Relaxed crystal structures

Nb2OTe4Cl10 (P-1), relaxed in r2SCAN+rVV10:
{"group": "P-1", "cell": {"a": 6.455, "b": 8.558, "c": 8.922, "alpha": 80.17, "beta": 85.29, "gamma": 73.31}, "sites": [["Nb", "2i", 0.0103, 0.1456, 0.1336], ["O", "1a", 0, 0, 0], ["Te", "2i", 0.3176, 0.5955, 0.3298], ["Te", "2i", 0.4195, 0.3012, 0.5138], ["Cl", "2i", 0.0257, 0.3324, 0.311], ["Cl", "2i", 0.1225, 0.0193, 0.6601], ["Cl", "2i", 0.1588, 0.3046, 0.9398], ["Cl", "2i", 0.3436, 0.6971, 0.9207], ["Cl", "2i", 0.3702, 0.9815, 0.2034]]}

Cs2TeCl6 (Fm-3m), relaxed in rev-vdW-DF2:
{"group": "Fm-3m", "cell": {"a": 10.419}, "sites": [["Cs", "8c", 0.25, 0.25, 0.25], ["Te", "4a", 0, 0, 0], ["Cl", "24e", 0.2466, 0, 0]]}

Tl2PbTeCl2 (I4/mmm), relaxed in r2SCAN+rVV10:
{"group": "I4/mmm", "cell": {"a": 4.533, "c": 19.292}, "sites": [["Pb", "2a", 0, 0, 0], ["Te", "2b", 0, 0, 0.5], ["Cl", "4e", 0, 0, 0.152], ["Tl", "4e", 0, 0, 0.3302]]}

K2PbTeCl2 (I4/mmm), relaxed in r2SCAN+rVV10:
{"group": "I4/mmm", "cell": {"a": 4.496, "c": 19.272}, "sites": [["Pb", "2a", 0, 0, 0], ["Te", "2b", 0, 0, 0.5], ["Cl", "4e", 0, 0, 0.1642], ["K", "4e", 0, 0, 0.3262]]}

CdPtTe2Cl2 (P-3m1), relaxed in r2SCAN+rVV10:
{"group": "P-3m1", "cell": {"a": 3.937, "c": 11.945}, "sites": [["Pt", "1a", 0, 0, 0], ["Cd", "1b", 0, 0, 0.5], ["Te", "2d", "1/3", "2/3", 0.1183], ["Cl", "2d", "1/3", "2/3", 0.6159]]}

CaPtTe2Cl2 (P-3m1), relaxed in r2SCAN+rVV10:
{"group": "P-3m1", "cell": {"a": 4.001, "c": 12.113}, "sites": [["Pt", "1a", 0, 0, 0], ["Ca", "1b", 0, 0, 0.5], ["Te", "2d", "1/3", "2/3", 0.114], ["Cl", "2d", "1/3", "2/3", 0.6187]]}

HgPtTe2Cl2 (P-3m1), relaxed in r2SCAN+rVV10:
{"group": "P-3m1", "cell": {"a": 3.974, "c": 11.573}, "sites": [["Pt", "1a", 0, 0, 0], ["Hg", "1b", 0, 0, 0.5], ["Te", "2d", "1/3", "2/3", 0.1201], ["Cl", "2d", "1/3", "2/3", 0.6246]]}

HgCd2Pt3Te6Cl6 (P-31m), relaxed in r2SCAN+rVV10:
{"group": "P-31m", "cell": {"a": 6.843, "c": 11.794}, "sites": [["Pt", "1a", 0, 0, 0], ["Pt", "2c", "1/3", "2/3", 0], ["Hg", "1b", 0, 0, 0.5], ["Cd", "2d", "1/3", "2/3", 0.5], ["Te", "6k", 0.3334, 0, 0.119], ["Cl", "6k", 0.3407, 0, 0.6192]]}

PtSnTe2Cl2 (R-3m), relaxed in r2SCAN+rVV10:
{"group": "R-3m", "cell": {"a": 4.023, "c": 36.946}, "sites": [["Pt", "3a", 0, 0, 0], ["Sn", "3b", 0, 0, 0.5], ["Te", "6c", 0, 0, 0.3705], ["Cl", "6c", 0, 0, 0.1227]]}

HgPtTe2Cl2 (P3121), relaxed in r2SCAN+rVV10:
{"group": "P3_121", "cell": {"a": 3.987, "c": 35.5}, "sites": [["Hg", "3a", 0.8842, 0, "1/3"], ["Pt", "3b", 0.2301, 0, "5/6"], ["Te", "6c", 0.5638, 0.6667, 0.8723], ["Cl", "6c", 0.1443, 0.5205, 0.3773]]}
